Relaxed point defects in CdZn2Sn3N6 (P21)

Each is one defect in a periodic cell, named by the atoms that it adds and removes. Nearby atoms may have rearranged, and its site needn't be the most stable one. Unless it was free, the lattice is the bulk crystal's, which may come from another functional.

N in place of one Zn atom (Cd8N49Sn24Zn15, charge -1), loosely relaxed in r2SCAN+rVV10:
96
Lattice="-5.9207 0 -10.2114 5.9434 0 -10.2039 5.9321 -11.0904 0.0038" pbc="T T T"
N 1.02 -0.681 -18.794
N 5.006 -9.012 -18.719
Sn 1.023 -2.751 -18.749
Zn 4.015 -8.326 -17.077
N 4.126 -6.296 -17.022
Cd 2.035 -5.516 -17.003
N 2.059 -3.246 -17.014
Cd 2.05 -0.031 -16.929
N 5.012 -9.022 -15.454
N -0.926 -3.484 -15.463
Sn 4.96 -11.072 -15.313
Sn 6.942 -8.315 -15.294
Sn 4.969 -5.533 -15.306
Sn 0.997 -2.761 -15.306
N 0.958 -6.263 -15.172
N 0.951 -0.711 -15.032
N 1.85 -9.068 -13.609
N 7.759 -9.073 -13.558
Cd 3.947 -8.309 -13.608
N 3.914 -6.053 -13.602
Zn 1.952 -5.563 -13.559
N 1.846 -3.524 -13.597
Cd -1.987 -2.79 -13.607
Cd 3.949 -2.775 -13.603
N -2.018 -0.521 -13.616
N 3.925 -0.513 -13.591
Zn 7.916 -11.073 -13.442
Sn 4.853 -11.058 -11.866
Sn 1.018 -8.33 -11.873
N 0.981 -6.252 -11.905
N 6.903 -6.211 -11.912
Sn -0.992 -5.563 -11.878
Sn 4.949 -5.537 -11.88
Sn 6.954 -8.293 -11.825
N -0.928 -3.497 -11.753
N 5.016 -3.489 -11.773
Sn 1.024 -2.856 -11.84
Sn 4.944 -0.002 -11.845
N 5.003 -9.013 -11.747
N 0.965 -0.71 -11.528
Zn 2.011 -5.607 -10.254
N 1.439 -0.24 -10.302
Zn -3.99 -0.003 -10.255
N 2.044 -9.03 -10.199
N 8.01 -8.765 -10.181
Zn 3.95 -8.298 -10.165
N 3.933 -6.259 -10.211
N -2.01 -6.238 -10.214
Zn 7.923 -5.554 -10.245
N 2.088 -3.562 -10.219
N -3.905 -3.474 -10.212
Zn -1.993 -2.784 -10.174
Zn 3.99 -2.793 -10.169
N 4.158 -0.837 -10.199
N -2.079 -0.714 -10.225
Zn 9.91 -8.319 -10.15
N 0.903 -0.73 -9.113
N 0.953 -6.265 -8.655
Sn 4.87 -11.036 -8.595
Sn 6.955 -8.26 -8.55
N 6.871 -6.19 -8.622
Sn -0.989 -5.56 -8.553
Sn 1.017 -2.842 -8.613
Sn 4.97 -0.002 -8.564
N 4.975 -8.98 -8.518
Sn 1.023 -8.331 -8.524
Sn 4.937 -5.525 -8.538
N -0.96 -3.477 -8.536
N 4.985 -3.464 -8.505
Cd 2.01 -0.023 -7.011
N 2.032 -3.243 -6.858
Zn -1.912 -2.779 -6.873
Zn 4.012 -2.764 -6.873
N 2.048 -8.853 -6.795
N 7.963 -8.857 -6.835
Zn 4.003 -8.31 -6.846
N 4.101 -6.289 -6.814
Cd 2.009 -5.536 -6.812
N -1.75 -0.75 -6.843
N 4.117 -0.74 -6.826
N -0.925 -3.479 -5.257
N 4.997 -9.017 -5.238
Sn 4.97 -11.067 -5.092
Sn 6.933 -8.317 -5.122
Sn 4.953 -5.54 -5.098
Sn 0.997 -2.742 -5.132
N 0.984 -0.676 -5.078
N 0.95 -6.26 -4.967
Cd 3.926 -8.327 -3.377
N 3.9 -6.059 -3.392
Zn 1.934 -5.534 -3.353
N 1.827 -3.502 -3.409
Zn 1.93 -0.002 -3.401
Sn 0.996 -2.756 -1.669
N 0.996 -0.679 -1.743
N 5.007 -9.023 -1.54

N in place of one Zn atom (Cd8N49Sn24Zn15, charge +2, atomic moments summing to 0.7 μB), loosely relaxed in r2SCAN+rVV10:
96
Lattice="-5.9207 0 -10.2114 5.9434 0 -10.2039 5.9321 -11.0904 0.0038" pbc="T T T"
Sn 5 -11.071 -18.765
N 1 -0.694 -18.802
N 4.986 -8.998 -18.726
Sn 1.044 -2.763 -18.744
Zn 3.976 -8.293 -17.106
N 4.136 -6.281 -17.029
Cd 2.047 -5.497 -17.005
N 2.064 -3.177 -16.975
N 4.919 -9.011 -15.457
Sn 6.873 -8.432 -15.361
N -0.875 -3.434 -15.432
Sn 4.81 -11.038 -15.291
Sn 5.002 -5.576 -15.297
N 0.98 -6.24 -15.173
Sn 1.05 -2.721 -15.245
N 0.944 -0.492 -14.797
N 7.21 -10.976 -13.567
N 7.512 -9.601 -13.587
N 1.804 -9.069 -13.598
Cd 3.88 -8.278 -13.595
N 3.936 -6.043 -13.589
Zn 1.974 -5.558 -13.554
N 1.918 -3.513 -13.596
Cd -2.006 -2.794 -13.597
Cd 4.036 -2.776 -13.605
N 4.023 -0.563 -13.611
N -2.093 -0.53 -13.597
N 0.974 -0.469 -12.32
Sn 4.795 -11.041 -11.883
Sn 0.993 -8.307 -11.865
N 6.943 -6.354 -11.906
N 0.996 -6.227 -11.899
Sn 4.98 -5.571 -11.868
Sn -0.96 -5.516 -11.879
Sn 1.07 -2.724 -11.929
Sn 6.886 -8.422 -11.818
N -0.87 -3.422 -11.766
N 4.929 -9.003 -11.74
N 5.057 -3.517 -11.733
Zn 7.953 -5.563 -10.257
Zn 2.015 -5.529 -10.271
N 2.064 -3.427 -10.253
Zn 1.992 -11.086 -10.224
Zn 8.064 -11.021 -10.197
N 2.024 -9.028 -10.204
N 7.978 -9.017 -10.181
Zn 9.902 -8.29 -10.166
N -1.99 -6.235 -10.224
N 3.927 -6.237 -10.201
N -3.867 -3.496 -10.196
Zn -1.959 -2.781 -10.162
Zn 4.002 -2.776 -10.172
N -2.008 -0.719 -10.2
N 3.962 -0.716 -10.215
Zn 3.917 -8.281 -10.126
N 0.955 -0.719 -8.806
N 0.973 -6.233 -8.663
N 6.9 -6.219 -8.651
Sn 4.967 -11.07 -8.553
Sn 1.008 -8.298 -8.55
Sn -0.97 -5.532 -8.552
Sn 1.031 -2.783 -8.566
N 4.973 -8.997 -8.524
Sn 6.931 -8.277 -8.522
Sn 4.954 -5.523 -8.541
N -0.937 -3.46 -8.531
N 5 -3.452 -8.512
Zn 4.009 -8.312 -6.854
Zn -1.872 -2.781 -6.853
Zn 4.029 -2.792 -6.861
Cd 2.017 -0.025 -6.898
N 2.037 -8.872 -6.826
N 7.951 -8.849 -6.824
N 4.137 -6.281 -6.805
Cd 2.021 -5.584 -6.779
N 2.068 -3.305 -6.845
N -1.759 -0.756 -6.825
N 4.164 -0.764 -6.83
Cd -3.844 -0.027 -6.773
N -0.877 -3.532 -5.266
N 4.982 -9.037 -5.25
Sn 6.912 -8.298 -5.115
Sn 4.976 -5.518 -5.088
Sn 1.031 -2.775 -5.124
Sn -0.933 -0.012 -5.085
N 1.016 -0.719 -5.03
N 0.976 -6.396 -4.918
Cd 3.944 -8.398 -3.396
N 3.926 -6.113 -3.382
N 1.834 -3.569 -3.391
Zn 1.869 -0.006 -3.353
Zn 1.962 -5.594 -3.337
Sn 1.031 -2.779 -1.655
N 1.005 -0.704 -1.653
Sn -0.977 -0.017 -1.702
N 4.975 -9.033 -1.538

N in place of one Sn atom (Cd8N49Sn23Zn16, charge -1), loosely relaxed in r2SCAN+rVV10:
96
Lattice="-5.9207 0 -10.2114 5.9434 0 -10.2039 5.9321 -11.0904 0.0038" pbc="T T T"
N 0.947 -0.726 -18.894
Sn 1.012 -2.793 -18.757
N 4.988 -9.012 -18.738
Zn 4.007 -8.332 -17.079
N 4.119 -6.308 -17.017
Cd 2.034 -5.512 -17.012
N 2.098 -3.217 -17.027
N 5.007 -9.026 -15.471
N -0.9 -3.435 -15.44
Sn 5.001 -11.081 -15.331
Sn 6.936 -8.327 -15.322
Sn 4.969 -5.544 -15.305
Sn 1.031 -2.723 -15.316
N 1.037 -0.66 -15.279
N 0.955 -6.24 -15.169
N 3.897 -0.515 -13.672
Zn 7.855 -11.089 -13.576
N 1.826 -9.06 -13.61
N 7.755 -9.062 -13.58
Cd 3.941 -8.334 -13.609
N 3.917 -6.051 -13.598
N 1.836 -3.504 -13.581
Cd 3.946 -2.787 -13.604
Cd -1.984 -2.735 -13.572
N -1.964 -0.48 -13.621
Zn 1.995 -11.089 -13.53
Zn 1.95 -5.545 -13.546
Sn 0.997 -8.327 -11.87
Sn 6.905 -8.312 -11.855
N 0.982 -6.247 -11.891
N 6.896 -6.239 -11.89
Sn -0.985 -5.556 -11.878
Sn 4.934 -5.522 -11.866
N 0.959 -0.688 -11.886
Sn 4.905 -0.011 -11.899
N 4.981 -9.017 -11.758
N -0.923 -3.51 -11.752
Sn 0.988 -2.764 -11.848
Sn -1.043 0.001 -11.771
N 4.996 -3.452 -11.739
Zn 7.885 -11.024 -10.316
N -2.127 -0.812 -10.308
Zn -3.897 -0.012 -10.264
N 2.021 -9.036 -10.22
N 7.946 -9.022 -10.186
Zn 9.87 -8.338 -10.171
N -2.026 -6.29 -10.238
N 3.886 -6.219 -10.229
Zn 1.987 -5.531 -10.237
Zn 7.928 -5.548 -10.25
N -3.912 -3.511 -10.205
Zn -1.992 -2.747 -10.174
N 3.847 -0.699 -10.204
Zn 3.951 -8.348 -10.138
N 1.992 -3.425 -10.143
Zn 3.939 -2.784 -10.125
N 0.941 -6.272 -8.66
Sn 10.88 -11.086 -8.563
N 6.929 -6.214 -8.641
Sn -1.008 -5.611 -8.567
N -0.993 -3.553 -8.556
N 4.925 -8.726 -8.503
Sn 1.027 -8.336 -8.547
Sn 6.878 -8.306 -8.532
Sn 4.951 -5.621 -8.54
N 4.974 -3.509 -8.509
Sn 0.921 -2.797 -8.47
N 0.464 -0.663 -8.474
N -0.745 -0.232 -8.166
N -1.477 -0.734 -7.127
Cd -3.712 -0.029 -6.981
Zn 4.009 -8.312 -6.861
Zn -1.873 -2.813 -6.92
Zn 4.019 -2.789 -6.869
Cd 7.959 -11.085 -6.784
N 2.045 -8.862 -6.817
N 7.961 -8.847 -6.829
N 4.098 -6.255 -6.771
Cd 2.006 -5.559 -6.811
N 2.04 -3.286 -6.799
N 4.102 -0.748 -6.845
N -0.924 -3.479 -5.264
N 4.998 -9.044 -5.241
Sn 5.019 -11.083 -5.129
Sn 6.921 -8.292 -5.122
Sn 4.951 -5.492 -5.082
Sn 1.009 -2.779 -5.082
N 0.948 -6.27 -4.956
N 0.988 -0.723 -4.953
Cd 3.913 -8.326 -3.404
N 3.907 -6.065 -3.387
N 1.836 -3.524 -3.362
Zn 1.941 -5.555 -3.336
N 0.917 -0.684 -1.716
N 4.974 -9.039 -1.555
Sn 1.003 -2.753 -1.637

N in place of one Sn atom (Cd8N49Sn23Zn16, charge -3), loosely relaxed in r2SCAN+rVV10:
96
Lattice="-5.9207 0 -10.2114 5.9434 0 -10.2039 5.9321 -11.0904 0.0038" pbc="T T T"
N 0.95 -0.748 -18.82
N 5.012 -9.037 -18.7
Sn 0.965 -2.843 -18.746
Zn 4.029 -8.343 -17.044
N 4.167 -6.314 -17.02
Cd 2.061 -5.537 -16.977
N 2.053 -3.255 -17.013
N 5.02 -9.043 -15.426
N -0.909 -3.439 -15.413
Sn 6.938 -8.302 -15.298
Sn 4.975 -5.494 -15.32
Sn 1.02 -2.741 -15.296
Sn -0.971 -0.01 -15.265
N 0.986 -0.688 -15.154
N 0.96 -6.244 -15.146
N 1.863 -9.044 -13.583
N 7.768 -9.039 -13.565
Cd 3.965 -8.312 -13.58
N 3.937 -6.036 -13.617
N 1.857 -3.513 -13.581
Cd -2.009 -2.746 -13.584
Cd 3.953 -2.714 -13.627
Zn 7.902 -11.074 -13.518
Zn 1.966 -5.543 -13.544
N -2.004 -0.484 -13.522
N 3.918 -0.472 -13.515
N 0.994 -6.245 -11.895
N 6.914 -6.216 -11.893
Sn -0.962 -5.546 -11.865
Sn 4.947 -5.502 -11.88
N 0.991 -0.69 -11.89
Sn 4.982 -11.072 -11.78
Sn 1.03 -8.318 -11.848
Sn 6.957 -8.289 -11.826
N -0.913 -3.482 -11.764
N 5.009 -3.441 -11.775
Sn 1.03 -2.761 -11.846
Sn 4.955 -0.005 -11.829
N 5.027 -9.019 -11.723
N 3.877 -6.214 -10.3
N 2.056 -9.085 -10.204
N 7.999 -9.019 -10.191
Zn 3.958 -8.33 -10.157
N -1.984 -6.274 -10.221
Zn 2.006 -5.524 -10.247
Zn 7.961 -5.541 -10.244
N -3.906 -3.492 -10.215
N 2.033 -3.495 -10.2
N -2.033 -0.848 -10.186
N 3.959 -0.744 -10.172
Zn -4.025 -0.031 -10.237
Zn 2.014 -0.01 -10.195
Zn 9.904 -8.329 -10.136
Zn -1.973 -2.888 -10.138
Zn 3.967 -2.841 -10.108
N -1.752 -0.241 -8.957
N 0.993 -6.322 -8.673
N 0.978 -0.654 -8.694
N 7.039 -6.195 -8.633
Sn -0.933 -5.615 -8.558
N -0.883 -3.565 -8.573
Sn 1.013 -2.647 -8.564
Sn 1.052 -8.373 -8.528
Sn 6.96 -8.305 -8.521
N 4.943 -8.185 -8.49
Sn 4.973 -5.862 -8.53
N 4.965 -3.63 -8.5
Sn 4.928 -0.034 -8.491
N -2.011 -0.927 -7.949
Zn -1.942 -2.838 -7.044
Zn 4.001 -2.839 -6.877
Cd 1.922 -0.013 -6.859
N 2.052 -8.862 -6.784
N 7.993 -8.822 -6.789
Zn 4.014 -8.284 -6.778
Cd 1.987 -5.498 -6.829
N 2.009 -3.269 -6.82
N 4.098 -0.775 -6.759
Cd -3.81 -0.025 -6.785
N 4.045 -6.21 -6.694
N -0.971 -3.425 -5.329
N 5.009 -9.027 -5.203
Sn -1.15 -0.026 -5.215
Sn 6.92 -8.312 -5.099
Sn 0.97 -2.701 -5.134
N 0.944 -6.246 -4.959
Sn 4.957 -5.493 -5.048
N 0.86 -0.663 -4.946
Zn 7.858 -11.076 -3.364
Cd 3.95 -8.345 -3.371
Zn 1.946 -5.543 -3.353
N 1.801 -3.507 -3.414
N 3.908 -6.058 -3.35
Sn 1.006 -2.764 -1.662
N 0.992 -0.692 -1.692
N 5.023 -9.025 -1.509

N in place of one Sn atom (Cd8N49Sn23Zn16, charge +2, atomic moments summing to 0.7 μB), loosely relaxed in r2SCAN+rVV10:
96
Lattice="-5.9207 0 -10.2114 5.9434 0 -10.2039 5.9321 -11.0904 0.0038" pbc="T T T"
N 1.04 -0.699 -18.789
Sn 5.027 -11.078 -18.703
N 5.011 -9.004 -18.734
Sn 1.029 -2.775 -18.739
Zn 4.039 -8.312 -17.076
N 4.115 -6.289 -17.02
Cd 2.016 -5.549 -16.976
N 2.086 -3.237 -17.01
N 5.014 -9.017 -15.454
N -0.917 -3.526 -15.454
Sn 4.981 -11.064 -15.279
Sn 6.938 -8.291 -15.328
Sn 4.957 -5.559 -15.29
Sn 0.996 -2.768 -15.305
N 0.914 -6.398 -15.166
N 0.963 -0.716 -15.146
N 1.85 -9.063 -13.574
N 7.765 -9.06 -13.608
Cd 3.96 -8.311 -13.597
N 3.908 -6.062 -13.583
Zn 1.932 -5.597 -13.566
N 1.821 -3.568 -13.602
Cd -2.005 -2.793 -13.622
Cd 3.926 -2.778 -13.61
N -2.05 -0.515 -13.599
Zn 7.836 -11.082 -13.516
Zn 1.957 -11.027 -13.44
N 3.739 -0.614 -13.315
Sn 6.945 -8.287 -11.87
N 0.975 -6.231 -11.884
N 6.914 -6.206 -11.902
Sn -1 -5.556 -11.873
Sn 4.934 -5.523 -11.861
Sn 0.999 -2.799 -11.875
N 0.955 -0.716 -11.865
Sn -0.999 0 -11.866
Sn 10.896 -11.08 -11.79
Sn 1.021 -8.292 -11.847
N -0.949 -3.49 -11.758
N 5.017 -9.028 -11.747
N 4.993 -3.464 -11.736
Zn 7.965 -11.086 -10.259
Zn 2.001 -11.084 -10.213
N 2.044 -9.025 -10.195
N 7.984 -9.023 -10.219
Zn 3.954 -8.303 -10.181
Zn 9.899 -8.313 -10.155
N -2.013 -6.251 -10.198
N 3.92 -6.256 -10.198
Zn 2.005 -5.542 -10.243
Zn 7.936 -5.535 -10.246
N -3.895 -3.476 -10.209
N 2.042 -3.483 -10.208
Zn -1.982 -2.777 -10.165
N -2.017 -0.707 -10.17
Zn 3.963 -2.773 -10.133
N 3.95 -0.709 -10.128
N 0.965 -0.706 -8.675
Sn 5.004 -11.046 -8.575
Sn 6.978 -8.287 -8.556
N 0.956 -6.22 -8.638
N 6.897 -6.232 -8.642
Sn 1.012 -2.77 -8.564
N 5.008 -8.994 -8.538
Sn 1.028 -8.288 -8.532
Sn 4.945 -5.566 -8.525
Sn -0.991 -5.522 -8.537
N 4.979 -3.486 -8.489
N -0.968 -3.424 -8.496
Zn 3.993 -8.41 -6.898
Cd 2.105 -0.011 -6.919
N 2.047 -8.864 -6.815
N 7.992 -8.868 -6.841
N 4.121 -6.381 -6.793
Cd 2.037 -5.508 -6.793
N 2.006 -3.205 -6.794
Zn -1.898 -2.787 -6.812
Zn 4.009 -2.787 -6.838
N 4.15 -0.761 -6.781
Cd -3.775 -0.027 -6.704
N -1.464 -0.559 -6.539
N 5.326 -10.965 -5.69
N 5.13 -9.639 -5.493
N -0.985 -3.508 -5.22
Sn 0.859 -2.669 -5.16
N 0.504 -0.475 -5.181
Sn 6.947 -8.453 -5.12
Sn 4.948 -5.574 -5.086
N 0.95 -6.241 -4.971
N 1.77 -3.41 -3.458
Cd 3.909 -8.395 -3.375
N 3.884 -6.119 -3.39
Zn 1.924 -5.503 -3.374
Sn 0.985 -2.776 -1.654
N 0.972 -0.697 -1.682
N 5.01 -9.017 -1.571

N in place of one Sn atom (Cd8N49Sn23Zn16, charge -2, atomic moments summing to 0.7 μB), loosely relaxed in r2SCAN+rVV10:
96
Lattice="-5.9207 0 -10.2114 5.9434 0 -10.2039 5.9321 -11.0904 0.0038" pbc="T T T"
N 0.973 -0.736 -18.799
N 5.012 -9.028 -18.694
Sn 0.967 -2.832 -18.738
Zn 4.027 -8.33 -17.04
N 4.165 -6.295 -17.016
Cd 2.052 -5.541 -16.975
N 2.057 -3.248 -17.008
N 5.018 -9.037 -15.424
N -0.909 -3.439 -15.423
Sn 6.939 -8.306 -15.295
Sn 4.982 -5.505 -15.306
Sn 1.015 -2.738 -15.292
Sn -0.977 -0.003 -15.284
N 0.959 -6.243 -15.144
N 0.969 -0.689 -15.142
N 1.862 -9.04 -13.577
N 7.768 -9.039 -13.562
Cd 3.959 -8.303 -13.583
N 3.939 -6.034 -13.608
N 1.859 -3.513 -13.584
Cd -2.004 -2.75 -13.593
Cd 3.95 -2.714 -13.616
Zn 7.903 -11.075 -13.517
Zn 1.968 -5.543 -13.544
N -2.012 -0.483 -13.543
N 3.914 -0.471 -13.517
N 0.999 -6.242 -11.889
N 6.914 -6.213 -11.886
Sn -0.96 -5.553 -11.868
Sn 4.946 -5.498 -11.872
N 0.996 -0.694 -11.889
Sn 5.001 -11.053 -11.839
Sn 10.882 -11.086 -11.827
Sn 1.031 -8.312 -11.844
Sn 6.959 -8.286 -11.823
N -0.904 -3.488 -11.777
N 5.008 -3.439 -11.768
Sn 1.035 -2.764 -11.848
N 5.026 -9.011 -11.727
N 3.882 -6.217 -10.291
N -2.049 -0.835 -10.28
N 2.053 -9.077 -10.194
N 8 -9.02 -10.189
Zn 3.96 -8.333 -10.154
N -1.984 -6.266 -10.217
Zn 2.012 -5.522 -10.242
Zn 7.958 -5.538 -10.24
N -3.91 -3.483 -10.211
N 2.036 -3.491 -10.195
Zn -1.977 -2.909 -10.176
N 3.965 -0.738 -10.168
Zn -4.055 -0.016 -10.246
Zn 2.016 -0.009 -10.193
Zn 9.907 -8.329 -10.132
Zn 3.973 -2.836 -10.103
N -1.709 -0.357 -9.028
N 0.989 -6.307 -8.667
N 0.969 -0.654 -8.697
N 7.033 -6.202 -8.632
Sn -0.937 -5.602 -8.557
N -0.903 -3.538 -8.573
Sn 1.018 -2.649 -8.559
Sn 1.05 -8.362 -8.516
Sn 6.965 -8.31 -8.515
N 4.949 -8.218 -8.486
Sn 4.972 -5.859 -8.525
N 4.972 -3.629 -8.5
Sn 4.939 -0.023 -8.489
N -2.012 -0.987 -8.038
Zn -1.934 -2.915 -6.987
Zn 4.003 -2.835 -6.884
Cd 1.902 -0.005 -6.851
N 2.054 -8.864 -6.781
N 7.992 -8.821 -6.779
Zn 4.015 -8.283 -6.775
Cd 1.989 -5.499 -6.817
N 2.01 -3.264 -6.817
N 4.084 -0.768 -6.774
N 4.045 -6.211 -6.696
Cd -3.773 -0.033 -6.745
N -0.958 -3.436 -5.297
N 5.002 -9.019 -5.195
Sn -1.165 -0.015 -5.204
Sn 6.914 -8.309 -5.091
Sn 4.956 -5.494 -5.051
Sn 0.976 -2.698 -5.125
N 0.948 -6.251 -4.952
N 0.845 -0.658 -4.943
Zn 7.845 -11.071 -3.367
Cd 3.944 -8.336 -3.362
N 3.908 -6.052 -3.351
N 1.809 -3.502 -3.409
Zn 1.946 -5.54 -3.347
Sn 1.002 -2.762 -1.663
N 0.98 -0.691 -1.695
N 5.023 -9.019 -1.506

Cd in place of one N atom (Cd9N47Sn24Zn16, charge +1), relaxed in r2SCAN+rVV10:
96
Lattice="-5.9207 0 -10.2114 5.9434 0 -10.2039 5.9321 -11.0904 0.0038" pbc="T T T"
N 0.977 -0.699 -18.882
Sn 1.04 -2.768 -18.759
N 5.022 -9.014 -18.729
Zn 4.056 -8.32 -17.082
N 4.164 -6.302 -17.022
Cd 2.072 -5.529 -16.983
N 2.044 -3.283 -17.026
N 4.979 -9.058 -15.459
N -0.903 -3.445 -15.457
Sn 6.869 -8.327 -15.261
Sn 4.989 -5.553 -15.292
Sn 1.029 -2.736 -15.315
Sn -0.985 -0.02 -15.321
N 0.986 -6.258 -15.165
N 0.957 -0.688 -15.165
Cd 3.924 -8.332 -13.661
N 1.832 -9.073 -13.61
N 7.761 -9.074 -13.572
N 3.943 -6.07 -13.575
N 1.85 -3.525 -13.601
Cd -1.984 -2.776 -13.6
Cd 3.948 -2.781 -13.607
N -2.02 -0.514 -13.606
N 3.908 -0.519 -13.585
Zn 1.976 -5.547 -13.546
Zn 1.949 -0.006 -13.544
Sn 0.942 -8.33 -11.917
N 0.998 -6.26 -11.902
N 6.945 -6.238 -11.891
Sn -0.961 -5.555 -11.889
Sn 5.01 -5.484 -11.898
Sn 1.031 -2.769 -11.872
N 0.986 -0.694 -11.886
Sn -0.984 -0.037 -11.887
Sn 4.929 -0.025 -11.861
N 5.035 -9.052 -11.772
Sn 6.972 -8.309 -11.831
N -0.891 -3.507 -11.78
N 5.031 -3.441 -11.75
Zn 3.698 -8.082 -10.781
Zn 1.997 -5.526 -10.268
Zn 7.979 -5.516 -10.281
N -2.068 -0.834 -10.313
Zn -3.93 -0.007 -10.276
N 2.034 -9.017 -10.24
N 8.019 -9.03 -10.194
N -1.987 -6.261 -10.225
N 3.942 -6.205 -10.231
N -3.894 -3.479 -10.225
N 2.065 -3.494 -10.221
Zn -1.973 -2.875 -10.216
Zn 3.969 -2.769 -10.158
N 3.907 -0.716 -10.195
Zn 1.993 -0.001 -10.234
Zn 9.915 -8.312 -10.142
N 0.974 -6.236 -8.671
N 6.986 -6.152 -8.656
N 0.918 -0.769 -8.678
Sn -0.978 -5.548 -8.556
Sn -1.089 -0.339 -8.555
Sn 4.957 -0.001 -8.552
Cd 4.378 -8.844 -8.485
Sn 1.017 -8.292 -8.55
Sn 7.037 -8.234 -8.534
Sn 5.021 -5.532 -8.55
N -0.944 -3.469 -8.528
N 4.99 -3.471 -8.523
Sn 1.05 -2.827 -8.547
Zn 4.022 -2.773 -6.871
N 2.014 -8.822 -6.785
N 8.031 -8.831 -6.813
N 4.135 -6.248 -6.803
Cd 2 -5.53 -6.803
N 2.062 -3.291 -6.813
Zn -1.927 -2.892 -6.823
N 4.107 -0.752 -6.839
Cd -3.915 -0.011 -6.815
Cd 1.997 -0.007 -6.85
N -1.864 -0.881 -6.732
Zn 3.731 -8.07 -6.2
N 5.031 -9.063 -5.202
N -0.904 -3.515 -5.224
Sn 6.959 -8.305 -5.132
Sn 5.012 -5.477 -5.073
Sn 1.009 -2.762 -5.111
Sn -0.98 -0.04 -5.086
N 0.968 -6.277 -4.951
N 0.959 -0.709 -4.976
N 3.931 -6.07 -3.407
Zn 1.966 -5.546 -3.353
N 1.84 -3.524 -3.391
Zn 1.941 -0.005 -3.359
Cd 3.91 -8.332 -3.321
Sn 1.027 -2.74 -1.669
N 0.963 -0.672 -1.701
N 4.967 -9.053 -1.526

Cd in place of one N atom (Cd9N47Sn24Zn16, charge +3), loosely relaxed in r2SCAN+rVV10:
96
Lattice="-5.9207 0 -10.2114 5.9434 0 -10.2039 5.9321 -11.0904 0.0038" pbc="T T T"
N 0.971 -0.697 -18.903
N 4.98 -9.013 -18.796
Sn 1.05 -2.753 -18.741
N 4.153 -6.298 -17.065
Zn 4.007 -8.318 -17.023
Cd 2.046 -5.545 -17.021
N 2.069 -3.281 -17.024
N -0.913 -3.485 -15.485
N 5.001 -9.012 -15.45
Sn 4.965 -11.067 -15.308
Sn 6.939 -8.332 -15.329
Sn 5.006 -5.581 -15.332
Sn 0.991 -2.739 -15.342
N 0.978 -6.27 -15.182
N 0.961 -0.688 -15.177
Cd 3.842 -2.978 -13.851
N 3.882 -0.616 -13.657
N 1.837 -9.068 -13.598
N 7.796 -9.052 -13.569
Cd 3.933 -8.284 -13.584
N 3.927 -5.986 -13.601
Zn 1.925 -5.567 -13.563
N 1.768 -3.541 -13.605
Cd -1.919 -2.745 -13.64
N -2.004 -0.491 -13.605
Zn 1.941 -0.003 -13.552
Sn 4.997 -0.996 -12.004
Sn 4.946 -11.048 -11.884
Sn 0.948 -8.32 -11.906
Sn 6.929 -8.234 -11.872
N 0.972 -6.241 -11.891
N 6.916 -6.147 -11.892
Sn -0.974 -5.51 -11.866
Sn 4.944 -5.452 -11.889
Sn 1.002 -2.742 -11.876
N 0.978 -0.668 -11.902
N -0.927 -3.457 -11.754
N 5.087 -3.268 -11.802
N 5.022 -8.981 -11.746
Cd 10.274 -9.464 -11.26
Zn 2.001 -11.077 -10.274
Zn 7.874 -11.082 -10.263
Zn 2 -5.531 -10.267
N 3.923 -0.591 -10.272
N 2.001 -9.013 -10.244
N 7.998 -8.959 -10.196
Zn 3.921 -8.269 -10.208
N 3.932 -6.179 -10.233
N -2.004 -6.096 -10.152
Zn 7.909 -5.523 -10.204
N 2.04 -3.455 -10.221
Zn -1.928 -2.731 -10.159
N -2.017 -0.685 -10.241
N -3.816 -3.508 -10.135
Zn 3.925 -2.887 -10.073
Zn 9.559 -7.872 -9.498
N 0.977 -6.222 -8.671
N 0.954 -0.649 -8.666
Sn 4.922 -11.087 -8.563
Sn 1.02 -8.277 -8.564
N 6.878 -6.277 -8.649
N 4.901 -9.008 -8.542
Sn 6.839 -8.332 -8.501
Sn 4.954 -5.545 -8.531
Sn -0.909 -5.42 -8.508
N 5.011 -3.464 -8.519
N -0.909 -3.377 -8.528
Sn 1.05 -2.709 -8.542
Sn 4.972 -0.017 -8.535
Zn 3.975 -8.324 -6.863
Zn -1.916 -2.758 -6.885
Zn 4.022 -2.774 -6.863
N 2.017 -8.842 -6.846
N 7.966 -8.837 -6.839
N 4.135 -6.306 -6.807
Cd 2.047 -5.541 -6.812
N 2.073 -3.277 -6.847
N -1.814 -0.746 -6.836
N 4.123 -0.743 -6.828
Cd -3.91 -0.009 -6.827
Cd 2.021 -0.008 -6.799
N 5.014 -9.061 -5.271
N -0.861 -3.537 -5.339
Sn 6.936 -8.314 -5.117
Sn 4.983 -5.527 -5.101
Sn 1.037 -2.777 -5.134
Sn -0.962 -0.021 -5.121
N 0.98 -6.29 -4.973
N 0.954 -0.732 -4.95
Cd 3.916 -8.28 -3.552
N 1.928 -3.583 -3.465
N 3.947 -6.076 -3.374
Zn 1.981 -5.589 -3.386
Zn 1.954 -0.004 -3.361
Sn 1.267 -2.913 -1.675
N 1.086 -0.826 -1.71
